Relaxed structures from a DFT study of Ag at the Σ11 (332)[1-10] symmetric tilt grain boundary in bcc Mo

They can include metastable forms and reference structures, such as a clean host or a free molecule. Learned potentials proposed many of the starting structures, and made any amorphous part.

A periodic cell (AgMo151), relaxed in r2SCAN with the first 24 atoms held:
152
Lattice="8.9117 5.225 0 -8.9117 5.225 0 0 0 25.9668" pbc="T T T"
Mo 0 1.098 0.653
Mo -4.456 6.323 0.653
Mo 0 6.323 0.653
Mo 4.456 6.323 0.653
Mo -6.684 4.911 0.96
Mo -2.228 4.911 0.96
Mo 2.228 4.911 0.96
Mo 6.684 4.911 0.96
Mo -4.456 3.46 1.868
Mo 0 3.46 1.868
Mo 4.456 3.46 1.868
Mo 0 8.685 1.868
Mo 0 0.848 24.099
Mo -4.456 6.073 24.099
Mo 0 6.073 24.099
Mo 4.456 6.073 24.099
Mo -2.228 2.299 25.007
Mo 2.228 2.299 25.007
Mo -2.228 7.524 25.007
Mo 2.228 7.524 25.007
Mo -4.456 3.711 25.314
Mo 0 3.711 25.314
Mo 4.456 3.711 25.314
Mo 0 8.936 25.314
Mo 2.227 2.025 2.45
Mo -2.228 7.249 2.45
Mo -2.229 2.025 2.452
Mo 2.227 7.25 2.452
Mo 0 0.582 3.149
Mo -4.456 5.806 3.147
Mo 0 5.806 3.149
Mo 4.456 5.806 3.148
Mo -6.684 4.395 3.782
Mo -2.227 4.396 3.784
Mo 2.227 4.395 3.782
Mo 6.685 4.395 3.782
Mo -4.456 2.961 4.492
Mo 0 2.96 4.49
Mo 4.456 2.962 4.486
Mo -0.001 8.186 4.491
Mo -2.226 1.536 5.14
Mo 2.232 1.536 5.141
Mo -2.227 6.761 5.14
Mo 2.231 6.761 5.14
Mo 0.001 0.104 5.818
Mo -4.455 5.328 5.816
Mo 0.003 5.33 5.819
Mo 4.457 5.328 5.818
Mo -2.224 3.903 6.487
Mo 2.228 3.901 6.49
Mo -2.225 9.127 6.491
Mo 2.228 9.127 6.486
Mo -4.452 7.705 7.148
Mo 0.005 2.472 7.16
Mo 0.003 7.697 7.159
Mo 4.461 7.698 7.16
Mo -6.685 6.265 7.842
Mo -2.223 6.266 7.841
Mo 2.232 6.267 7.843
Mo 6.686 6.266 7.84
Mo -4.453 4.845 8.475
Mo -0.004 4.845 8.493
Mo 4.459 4.839 8.489
Mo 0.014 10.068 8.493
Mo -2.226 3.411 9.184
Mo 2.231 3.411 9.198
Mo -2.221 8.636 9.195
Mo 2.235 8.634 9.185
Mo 0.003 1.994 9.827
Mo -4.453 7.221 9.764
Mo 0.005 7.219 9.827
Mo 4.462 7.199 9.822
Mo 2.235 5.768 10.529
Mo 6.688 5.767 10.527
Mo -6.645 5.804 10.566
Mo -2.255 5.804 10.563
Mo -4.452 4.29 11.077
Mo -0.022 4.349 11.088
Mo 4.464 4.322 11.116
Mo 0.033 9.572 11.088
Mo -2.243 2.924 12.041
Mo 2.253 8.148 12.037
Mo 2.103 2.919 12.116
Mo -2.093 8.146 12.117
Mo -0.02 1.507 12.324
Ag -4.45 6.7 12.338
Mo 0.026 6.731 12.324
Mo 4.46 6.723 12.331
Mo 4.453 4.122 13.637
Mo -4.455 4.159 13.62
Mo -0.011 4.174 13.618
Mo 0.012 9.399 13.617
Mo -6.669 5.584 13.97
Mo -2.24 5.584 13.975
Mo 2.241 5.569 13.992
Mo 6.671 5.569 13.99
Mo 0.008 1.806 14.836
Mo -0.011 7.031 14.834
Mo 4.457 7.014 14.841
Mo -4.457 7.007 14.912
Mo -2.23 3.227 15.433
Mo 2.23 3.213 15.443
Mo -2.231 8.44 15.441
Mo 2.229 8.452 15.432
Mo -4.457 4.668 16.145
Mo -0.002 4.665 16.131
Mo 4.455 4.662 16.134
Mo 0.002 9.891 16.13
Mo -6.691 6.067 16.778
Mo -2.221 6.068 16.777
Mo 2.226 6.071 16.767
Mo 6.683 6.071 16.769
Mo 0.001 2.277 17.475
Mo -4.455 7.514 17.494
Mo -0.001 7.503 17.476
Mo 4.456 7.503 17.472
Mo -2.226 3.698 18.127
Mo 2.225 3.701 18.131
Mo -2.226 8.926 18.13
Mo 2.223 8.923 18.127
Mo -4.456 5.123 18.808
Mo 0.001 5.124 18.806
Mo 4.455 5.128 18.807
Mo 0 10.349 18.807
Mo -2.228 1.326 19.475
Mo 2.227 1.324 19.48
Mo -2.229 6.548 19.48
Mo 2.227 6.55 19.476
Mo -4.456 2.749 20.148
Mo -0.002 2.748 20.149
Mo -0.001 7.973 20.149
Mo 4.454 2.748 20.152
Mo -6.684 4.174 20.826
Mo -2.228 4.175 20.826
Mo 2.227 4.175 20.829
Mo 6.684 4.174 20.828
Mo -0.002 0.371 21.475
Mo -4.457 5.593 21.477
Mo -0.002 5.595 21.475
Mo 4.454 5.595 21.474
Mo -2.228 1.799 22.182
Mo 2.227 1.798 22.184
Mo -2.226 7.024 22.183
Mo 2.228 7.024 22.182
Mo -4.457 3.205 22.819
Mo -0.001 3.205 22.819
Mo 4.455 3.204 22.819
Mo 0 8.43 22.82
Mo -6.685 4.649 23.514
Mo -2.228 4.649 23.514
Mo 2.227 4.65 23.513
Mo 6.682 4.65 23.513

A periodic cell (AgMo151), relaxed in r2SCAN with the first 24 atoms held:
152
Lattice="8.9117 5.225 0 -8.9117 5.225 0 0 0 25.9668" pbc="T T T"
Mo 0 1.098 0.653
Mo -4.456 6.323 0.653
Mo 0 6.323 0.653
Mo 4.456 6.323 0.653
Mo -6.684 4.911 0.96
Mo -2.228 4.911 0.96
Mo 2.228 4.911 0.96
Mo 6.684 4.911 0.96
Mo -4.456 3.46 1.868
Mo 0 3.46 1.868
Mo 4.456 3.46 1.868
Mo 0 8.685 1.868
Mo 0 0.848 24.099
Mo -4.456 6.073 24.099
Mo 0 6.073 24.099
Mo 4.456 6.073 24.099
Mo -2.228 2.299 25.007
Mo 2.228 2.299 25.007
Mo -2.228 7.524 25.007
Mo 2.228 7.524 25.007
Mo -4.456 3.711 25.314
Mo 0 3.711 25.314
Mo 4.456 3.711 25.314
Mo 0 8.936 25.314
Mo -2.228 7.247 2.444
Mo -2.229 2.023 2.456
Mo 2.228 2.021 2.452
Mo 2.226 7.247 2.45
Mo -0.001 0.578 3.15
Mo 4.457 5.802 3.15
Mo -4.454 5.805 3.152
Mo -0.002 5.804 3.153
Mo -6.683 4.39 3.784
Mo -2.228 4.391 3.79
Mo 2.229 4.391 3.784
Mo 6.684 4.388 3.783
Mo -4.458 2.958 4.492
Mo 0.001 2.958 4.493
Mo 4.456 2.956 4.492
Mo 0 8.181 4.492
Mo -2.226 1.532 5.145
Mo 2.226 1.53 5.14
Mo -2.225 6.756 5.145
Mo 2.234 6.755 5.14
Mo -0.002 0.099 5.816
Mo -4.455 5.322 5.821
Mo 0.003 5.323 5.821
Mo 4.462 5.324 5.817
Mo -2.226 3.895 6.491
Mo 2.224 3.896 6.495
Mo -2.226 9.118 6.491
Mo 2.236 9.119 6.495
Mo -0.003 2.469 7.165
Mo -4.457 7.692 7.153
Mo 0.008 7.693 7.153
Mo 4.465 7.693 7.164
Mo 6.688 6.245 7.848
Mo -6.688 6.254 7.831
Mo -2.227 6.269 7.827
Mo 2.238 6.254 7.833
Mo -4.43 4.843 8.499
Mo -0.02 4.845 8.498
Mo 4.47 4.836 8.484
Mo -0.004 10.061 8.484
Mo -2.224 3.376 9.225
Mo 2.225 3.4 9.178
Mo -2.224 8.597 9.218
Mo 2.242 8.626 9.178
Mo 0.007 1.979 9.829
Mo -4.5 7.229 9.802
Mo 0.05 7.231 9.802
Mo 4.458 7.203 9.828
Mo -6.687 5.76 10.528
Mo 2.24 5.76 10.528
Mo 6.689 5.736 10.569
Ag -2.224 5.863 10.748
Mo -4.511 4.294 11.088
Mo 0.065 4.294 11.086
Mo 4.451 4.322 11.065
Mo 0.017 9.547 11.065
Mo -2.223 2.934 12.014
Mo 2.25 2.869 12.077
Mo 2.214 8.094 12.081
Mo -0.007 1.48 12.33
Mo -4.444 6.7 12.307
Mo -0.005 6.698 12.306
Mo 4.47 6.705 12.331
Mo -2.224 8.14 12.629
Mo -4.456 4.159 13.611
Mo 0 4.16 13.611
Mo 4.474 4.181 13.602
Mo -0.018 9.407 13.601
Mo -6.677 5.592 13.985
Mo -2.227 5.595 14
Mo 2.222 5.59 13.983
Mo 6.684 5.657 14.016
Mo 0.009 1.821 14.84
Mo -4.468 7.046 14.815
Mo 0.012 7.046 14.814
Mo 4.446 7.046 14.84
Mo -2.229 3.238 15.44
Mo 2.236 3.237 15.428
Mo 2.219 8.462 15.429
Mo -2.227 8.456 15.454
Mo -4.455 4.679 16.128
Mo 0.001 4.678 16.127
Mo 4.455 4.677 16.133
Mo 0.001 9.901 16.132
Mo -6.683 6.083 16.772
Mo -2.228 6.082 16.764
Mo 2.225 6.082 16.772
Mo 6.683 6.087 16.778
Mo 0.005 2.288 17.471
Mo -4.455 7.513 17.472
Mo 0.001 7.513 17.471
Mo 4.453 7.513 17.471
Mo -2.229 3.708 18.128
Mo 2.228 3.71 18.125
Mo -2.229 8.933 18.131
Mo 2.227 8.935 18.125
Mo -4.453 5.133 18.801
Mo -0.003 5.133 18.802
Mo 4.455 5.133 18.806
Mo 0 10.358 18.806
Mo -2.228 1.336 19.475
Mo 2.227 1.332 19.474
Mo -2.228 6.556 19.477
Mo 2.227 6.556 19.475
Mo -4.458 2.754 20.147
Mo 0 2.754 20.146
Mo 4.452 2.752 20.145
Mo 0.001 7.978 20.146
Mo -6.683 4.179 20.823
Mo -2.229 4.181 20.828
Mo 2.228 4.18 20.824
Mo 6.684 4.179 20.825
Mo -0.002 0.373 21.474
Mo -4.458 5.598 21.473
Mo -0.002 5.598 21.473
Mo 4.454 5.598 21.474
Mo -2.228 1.802 22.182
Mo 2.228 1.801 22.181
Mo -2.228 7.029 22.181
Mo 2.228 7.027 22.183
Mo -4.458 3.207 22.818
Mo 0 3.207 22.818
Mo 4.454 3.207 22.819
Mo 0 8.431 22.818
Mo -6.685 4.652 23.513
Mo -2.229 4.651 23.512
Mo 2.228 4.651 23.513
Mo 6.682 4.652 23.514

A periodic cell (AgMo151), relaxed in r2SCAN with the first 24 atoms held:
152
Lattice="8.9117 5.225 0 -8.9117 5.225 0 0 0 25.9668" pbc="T T T"
Mo 0 1.098 0.653
Mo -4.456 6.323 0.653
Mo 0 6.323 0.653
Mo 4.456 6.323 0.653
Mo -6.684 4.911 0.96
Mo -2.228 4.911 0.96
Mo 2.228 4.911 0.96
Mo 6.684 4.911 0.96
Mo -4.456 3.46 1.868
Mo 0 3.46 1.868
Mo 4.456 3.46 1.868
Mo 0 8.685 1.868
Mo 0 0.848 24.099
Mo -4.456 6.073 24.099
Mo 0 6.073 24.099
Mo 4.456 6.073 24.099
Mo -2.228 2.299 25.007
Mo 2.228 2.299 25.007
Mo -2.228 7.524 25.007
Mo 2.228 7.524 25.007
Mo -4.456 3.711 25.314
Mo 0 3.711 25.314
Mo 4.456 3.711 25.314
Mo 0 8.936 25.314
Mo -2.229 2.031 2.452
Mo 2.228 2.032 2.454
Mo -2.228 7.255 2.452
Mo 2.227 7.256 2.455
Mo 0.001 0.588 3.149
Mo -4.455 5.813 3.149
Mo 0 5.814 3.15
Mo 4.455 5.812 3.148
Mo -6.683 4.405 3.783
Mo -2.227 4.404 3.786
Mo 2.227 4.404 3.784
Mo 6.685 4.404 3.784
Mo -4.453 2.972 4.493
Mo -0.002 2.972 4.492
Mo 4.46 2.974 4.492
Mo -0.004 8.199 4.493
Mo -2.226 1.547 5.138
Mo 2.231 1.552 5.14
Mo -2.226 6.775 5.144
Mo 2.231 6.777 5.14
Mo 0.005 0.121 5.819
Mo -4.457 5.347 5.819
Mo 0.003 5.346 5.82
Mo 4.455 5.345 5.819
Mo -6.678 3.918 6.487
Mo -2.225 3.925 6.495
Mo 2.226 3.919 6.488
Mo 6.687 3.921 6.497
Mo -0.001 2.494 7.16
Mo -4.453 7.72 7.163
Mo 0.006 7.719 7.162
Mo 4.465 7.719 7.161
Mo -6.679 6.291 7.844
Mo -2.226 6.289 7.838
Mo 2.229 6.291 7.844
Mo 6.686 6.291 7.839
Mo -4.45 4.872 8.495
Mo 0.003 4.872 8.495
Mo 4.45 4.871 8.482
Mo 0.016 10.096 8.483
Mo -2.222 3.432 9.198
Mo 2.218 3.43 9.189
Mo -2.223 8.674 9.187
Mo 2.249 8.655 9.19
Mo -0.007 2.032 9.832
Mo -4.447 7.255 9.825
Mo -0.001 7.256 9.824
Mo 4.472 7.257 9.831
Mo -6.662 5.815 10.537
Mo -2.223 5.818 10.547
Mo 2.219 5.815 10.537
Mo 6.69 5.787 10.532
Mo -4.442 4.388 11.121
Mo -0.001 4.388 11.12
Mo 4.406 4.394 11.082
Mo 0.061 9.619 11.084
Mo -2.225 2.934 12.044
Mo 2.22 2.899 12.002
Mo 2.242 8.124 12.002
Ag -2.226 8.39 12.218
Mo -0.013 1.505 12.329
Mo -4.448 6.747 12.338
Mo -0.004 6.747 12.336
Mo 4.479 6.731 12.328
Mo -4.482 4.115 13.629
Mo 0.022 4.116 13.628
Mo 4.439 4.126 13.646
Mo 0.016 9.35 13.648
Mo -2.228 5.5 13.864
Mo -6.693 5.547 13.956
Mo 2.237 5.548 13.955
Mo 6.684 5.59 14.015
Mo 0.003 1.764 14.855
Mo -4.469 6.971 14.858
Mo 0.009 6.971 14.858
Mo 4.45 6.988 14.855
Mo -2.229 3.198 15.419
Mo 2.232 3.192 15.444
Mo -2.228 8.411 15.409
Mo 2.223 8.415 15.445
Mo -4.454 4.635 16.131
Mo -0.003 4.634 16.131
Mo 4.449 4.632 16.137
Mo 0.005 9.857 16.136
Mo -6.686 6.045 16.775
Mo -2.23 6.043 16.76
Mo 2.226 6.045 16.776
Mo 6.682 6.043 16.77
Mo -0.003 2.251 17.476
Mo -4.452 7.476 17.474
Mo -0.003 7.475 17.473
Mo 4.46 7.476 17.476
Mo -2.229 3.677 18.125
Mo 2.225 3.675 18.128
Mo -2.229 8.898 18.116
Mo 2.228 8.9 18.128
Mo -4.455 5.102 18.801
Mo -0.003 5.102 18.802
Mo 4.456 5.103 18.804
Mo 0 10.327 18.804
Mo -6.684 6.53 19.476
Mo -2.228 6.528 19.475
Mo 2.227 6.53 19.476
Mo 6.683 6.529 19.477
Mo -4.456 2.731 20.149
Mo -0.002 2.731 20.149
Mo 4.456 2.73 20.148
Mo -0.002 7.956 20.148
Mo -6.683 4.159 20.826
Mo -2.228 4.161 20.825
Mo 2.227 4.159 20.825
Mo 6.684 4.158 20.825
Mo -0.001 0.357 21.475
Mo -4.457 5.583 21.474
Mo -0.001 5.583 21.474
Mo 4.454 5.582 21.475
Mo -2.227 1.788 22.181
Mo 2.229 1.788 22.183
Mo -2.227 7.014 22.182
Mo 2.229 7.014 22.182
Mo -4.456 3.198 22.818
Mo -0.001 3.198 22.818
Mo 4.455 3.198 22.817
Mo -0.001 8.423 22.818
Mo -6.684 4.643 23.514
Mo -2.229 4.644 23.513
Mo 2.227 4.643 23.514
Mo 6.683 4.644 23.514

A periodic cell (AgMo151), relaxed in r2SCAN with the first 24 atoms held:
152
Lattice="8.9117 5.225 0 -8.9117 5.225 0 0 0 25.9668" pbc="T T T"
Mo 0 1.098 0.653
Mo -4.456 6.323 0.653
Mo 0 6.323 0.653
Mo 4.456 6.323 0.653
Mo -6.684 4.911 0.96
Mo -2.228 4.911 0.96
Mo 2.228 4.911 0.96
Mo 6.684 4.911 0.96
Mo -4.456 3.46 1.868
Mo 0 3.46 1.868
Mo 4.456 3.46 1.868
Mo 0 8.685 1.868
Mo 0 0.848 24.099
Mo -4.456 6.073 24.099
Mo 0 6.073 24.099
Mo 4.456 6.073 24.099
Mo -2.228 2.299 25.007
Mo 2.228 2.299 25.007
Mo -2.228 7.524 25.007
Mo 2.228 7.524 25.007
Mo -4.456 3.711 25.314
Mo 0 3.711 25.314
Mo 4.456 3.711 25.314
Mo 0 8.936 25.314
Mo -2.229 2.008 2.448
Mo 2.226 2.005 2.444
Mo -2.229 7.231 2.446
Mo 2.226 7.231 2.446
Mo 4.455 5.788 3.15
Mo -0.002 0.56 3.152
Mo -4.457 5.786 3.152
Mo -0.001 5.786 3.151
Mo -6.684 4.364 3.785
Mo -2.227 4.365 3.786
Mo 2.23 4.366 3.785
Mo 6.682 4.366 3.785
Mo -4.459 2.925 4.489
Mo -0.002 2.926 4.489
Mo 4.453 2.924 4.488
Mo -0.001 8.152 4.49
Mo -2.225 1.492 5.148
Mo 2.224 1.492 5.141
Mo -2.224 6.718 5.143
Mo 2.225 6.717 5.147
Mo -0.005 0.054 5.817
Mo -4.456 5.278 5.817
Mo 0.003 5.279 5.817
Mo 4.455 5.285 5.809
Mo -2.227 3.848 6.489
Mo 2.224 3.845 6.494
Mo -2.228 9.071 6.494
Mo 2.224 9.072 6.49
Mo -4.457 7.633 7.139
Mo 0.008 2.413 7.165
Mo -0.008 7.639 7.165
Mo 4.455 7.63 7.155
Mo -6.695 6.196 7.836
Mo -2.221 6.197 7.836
Mo 2.223 6.201 7.856
Mo 6.686 6.201 7.855
Mo 4.454 4.775 8.425
Mo -4.456 4.743 8.472
Mo 0 4.775 8.489
Mo -0.002 10 8.489
Mo -2.224 3.33 9.19
Mo 2.264 3.347 9.214
Mo -2.264 8.571 9.213
Mo 2.223 8.554 9.19
Mo -4.459 7.022 9.736
Mo 0.021 1.91 9.795
Mo -0.023 7.135 9.797
Mo 4.454 7.11 9.811
Mo -6.675 5.659 10.621
Mo -2.236 5.659 10.624
Mo 2.164 5.695 10.637
Mo 6.75 5.698 10.64
Ag 4.46 4.135 11.012
Mo -4.457 4.206 11.012
Mo 0.005 4.236 11.015
Mo -0.005 9.46 11.014
Mo 0.02 1.498 12.299
Mo -4.451 6.718 12.268
Mo -0.01 6.722 12.301
Mo 4.459 6.671 12.302
Mo -2.233 2.858 12.58
Mo 2.233 2.879 12.593
Mo -2.218 8.102 12.595
Mo 2.25 8.081 12.576
Mo -4.445 4.286 13.54
Mo 0.008 9.515 13.55
Mo 0.011 4.289 13.551
Mo 4.463 4.273 13.593
Mo -6.671 5.72 14.084
Mo -2.225 5.722 14.086
Mo 2.234 5.709 14.089
Mo 6.693 5.709 14.086
Mo 0.009 1.923 14.804
Mo 0.005 7.149 14.805
Mo 4.462 7.147 14.791
Mo -4.449 7.154 14.8
Mo -2.223 3.319 15.436
Mo 2.23 3.318 15.447
Mo -2.215 8.544 15.446
Mo 2.238 8.545 15.435
Mo 0.005 4.749 16.142
Mo -4.449 4.752 16.134
Mo 4.463 4.764 16.149
Mo 0.007 9.975 16.141
Mo -6.679 6.158 16.784
Mo -2.223 6.158 16.784
Mo 2.232 6.162 16.787
Mo 6.69 6.162 16.786
Mo 0.004 2.356 17.474
Mo -4.45 7.583 17.472
Mo 0.007 7.581 17.474
Mo 4.461 7.587 17.473
Mo -2.224 3.771 18.134
Mo 2.233 3.771 18.137
Mo -2.225 8.995 18.137
Mo 2.233 8.996 18.134
Mo -4.452 5.192 18.81
Mo 0.003 5.19 18.811
Mo 4.459 5.19 18.812
Mo 0.004 10.415 18.811
Mo -2.225 1.384 19.486
Mo 2.231 1.385 19.483
Mo -2.226 6.609 19.483
Mo 2.23 6.61 19.486
Mo -4.454 2.798 20.148
Mo 0.001 2.798 20.149
Mo 0.002 8.022 20.149
Mo 4.458 2.796 20.151
Mo -6.682 4.219 20.83
Mo -2.227 4.219 20.83
Mo 2.228 4.218 20.832
Mo 6.686 4.219 20.831
Mo 0.001 0.404 21.479
Mo -4.455 5.629 21.479
Mo -0.001 5.629 21.479
Mo 4.456 5.629 21.479
Mo -2.228 1.829 22.183
Mo 2.228 1.829 22.184
Mo -2.226 7.054 22.184
Mo 2.229 7.054 22.184
Mo -4.456 3.226 22.821
Mo -0.001 3.225 22.821
Mo 4.456 3.226 22.82
Mo 0.001 8.451 22.821
Mo -6.684 4.666 23.515
Mo -2.228 4.666 23.515
Mo 2.228 4.666 23.515
Mo 6.683 4.665 23.515

A periodic cell (AgMo151), relaxed in r2SCAN with the first 24 atoms held:
152
Lattice="8.9117 5.225 0 -8.9117 5.225 0 0 0 25.9668" pbc="T T T"
Mo 0 1.098 0.653
Mo -4.456 6.323 0.653
Mo 0 6.323 0.653
Mo 4.456 6.323 0.653
Mo -6.684 4.911 0.96
Mo -2.228 4.911 0.96
Mo 2.228 4.911 0.96
Mo 6.684 4.911 0.96
Mo -4.456 3.46 1.868
Mo 0 3.46 1.868
Mo 4.456 3.46 1.868
Mo 0 8.685 1.868
Mo 0 0.848 24.099
Mo -4.456 6.073 24.099
Mo 0 6.073 24.099
Mo 4.456 6.073 24.099
Mo -2.228 2.299 25.007
Mo 2.228 2.299 25.007
Mo -2.228 7.524 25.007
Mo 2.228 7.524 25.007
Mo -4.456 3.711 25.314
Mo 0 3.711 25.314
Mo 4.456 3.711 25.314
Mo 0 8.936 25.314
Mo -2.229 2.015 2.454
Mo 2.228 2.019 2.452
Mo -2.229 7.247 2.457
Mo 2.228 7.244 2.453
Mo -4.46 5.8 3.149
Mo 0.001 5.801 3.15
Mo 0.001 0.575 3.154
Mo 4.454 5.8 3.154
Mo -6.682 4.384 3.783
Mo -2.227 4.388 3.786
Mo 2.228 4.384 3.784
Mo 6.685 4.384 3.788
Mo 4.456 2.949 4.492
Mo -4.455 2.952 4.492
Mo -0.002 2.951 4.49
Mo -0.001 8.174 4.493
Mo -2.227 1.525 5.142
Mo -2.228 6.744 5.142
Mo 2.234 1.522 5.151
Mo 2.225 6.748 5.151
Mo 0.001 0.091 5.811
Mo -4.458 5.315 5.817
Mo 0.006 5.315 5.817
Mo 4.458 5.315 5.811
Mo -2.225 3.872 6.49
Mo 2.23 3.881 6.484
Mo -2.227 9.113 6.483
Mo 2.228 9.105 6.486
Mo 0 2.458 7.162
Mo -4.432 7.691 7.179
Mo -0.021 7.691 7.178
Mo 4.463 7.683 7.162
Mo -6.694 6.242 7.831
Mo -2.227 6.211 7.837
Mo 2.243 6.24 7.831
Mo 6.686 6.224 7.85
Mo -4.468 4.815 8.481
Mo 0.018 4.816 8.481
Mo 4.437 4.839 8.491
Mo 0.024 10.065 8.492
Mo -2.224 3.394 9.192
Mo 2.221 3.374 9.201
Mo 2.24 8.599 9.2
Ag -2.225 8.555 9.411
Mo -0.001 1.982 9.828
Mo -4.546 7.147 9.805
Mo 0.095 7.146 9.805
Mo 4.465 7.206 9.826
Mo -2.224 5.768 10.525
Mo -6.695 5.73 10.575
Mo 2.245 5.73 10.576
Mo 6.686 5.834 10.586
Mo 4.502 4.308 11.046
Mo -0.038 9.533 11.045
Mo -4.444 4.288 11.084
Mo -0.004 4.288 11.083
Mo -2.222 2.923 12.082
Mo 2.238 2.863 12.125
Mo 2.226 8.084 12.126
Mo -0.007 1.476 12.335
Mo -4.435 6.699 12.278
Mo -0.018 6.699 12.28
Mo 4.467 6.699 12.332
Mo -2.225 8.081 12.616
Mo -4.468 4.194 13.618
Mo 0.017 4.196 13.618
Mo 4.46 4.192 13.59
Mo 0.001 9.419 13.587
Mo -6.682 5.611 14.01
Mo -2.226 5.603 14.022
Mo 2.233 5.609 14.005
Mo 6.688 5.662 14.031
Mo 0.011 1.844 14.828
Mo -4.461 7.068 14.802
Mo 0.01 7.068 14.802
Mo 4.449 7.069 14.826
Mo -2.227 3.256 15.433
Mo 2.237 3.25 15.437
Mo -2.224 8.47 15.443
Mo 2.223 8.475 15.437
Mo -4.452 4.692 16.133
Mo 0.003 4.692 16.132
Mo 4.459 4.688 16.129
Mo 0.002 9.913 16.128
Mo -6.68 6.098 16.773
Mo -2.226 6.098 16.767
Mo 2.228 6.098 16.772
Mo 6.685 6.099 16.775
Mo 0.005 2.299 17.47
Mo -4.452 7.526 17.469
Mo 0.001 7.525 17.468
Mo 4.456 7.524 17.47
Mo -2.227 3.719 18.129
Mo 2.232 3.722 18.127
Mo -2.227 8.944 18.128
Mo 2.228 8.946 18.126
Mo -4.452 5.141 18.803
Mo 0 5.141 18.803
Mo 4.457 5.142 18.806
Mo 0.002 10.367 18.806
Mo -2.227 1.344 19.474
Mo 2.228 1.341 19.474
Mo -2.227 6.565 19.476
Mo 2.228 6.566 19.475
Mo -4.456 2.761 20.147
Mo 0 2.761 20.146
Mo 4.454 2.76 20.144
Mo 0.002 7.985 20.145
Mo -6.683 4.185 20.825
Mo -2.227 4.187 20.828
Mo 2.229 4.186 20.826
Mo 6.685 4.185 20.825
Mo -0.001 0.378 21.472
Mo -4.457 5.604 21.473
Mo -0.001 5.604 21.473
Mo 4.455 5.603 21.472
Mo -2.227 1.807 22.181
Mo 2.229 1.806 22.18
Mo -2.228 7.034 22.18
Mo 2.228 7.031 22.182
Mo -4.457 3.21 22.818
Mo 0 3.21 22.818
Mo 4.456 3.21 22.818
Mo -0.001 8.435 22.819
Mo -6.685 4.654 23.511
Mo -2.229 4.654 23.511
Mo 2.227 4.653 23.512
Mo 6.682 4.654 23.513
